Relaxed surfaces of Zr2CBi (P63/mmc)

Miller indices refer to the conventional cell with roughly a = 3.4 Å, c = 14.6 Å. A slab's termination, or an adsorbate's site, needn't be the most stable one. Unless it was free, the lattice is the bulk crystal's, which may come from another functional.

A (0001) slab with Bi beyond the crystal's formula (Bi3C2Zr4), relaxed in r2SCAN:
9
Lattice="3.4776 0 0 -1.7388 3.0117 0 0 0 29.372" pbc="T T F"
Bi 0 2.008 7.358
Zr 1.739 1.004 9.873
C 0 0 11.081
Zr 0 2.008 12.291
Bi 1.739 1.004 14.686
Zr 0 2.008 17.081
C 0 0 18.291
Zr 1.739 1.004 19.499
Bi 0 2.008 22.014
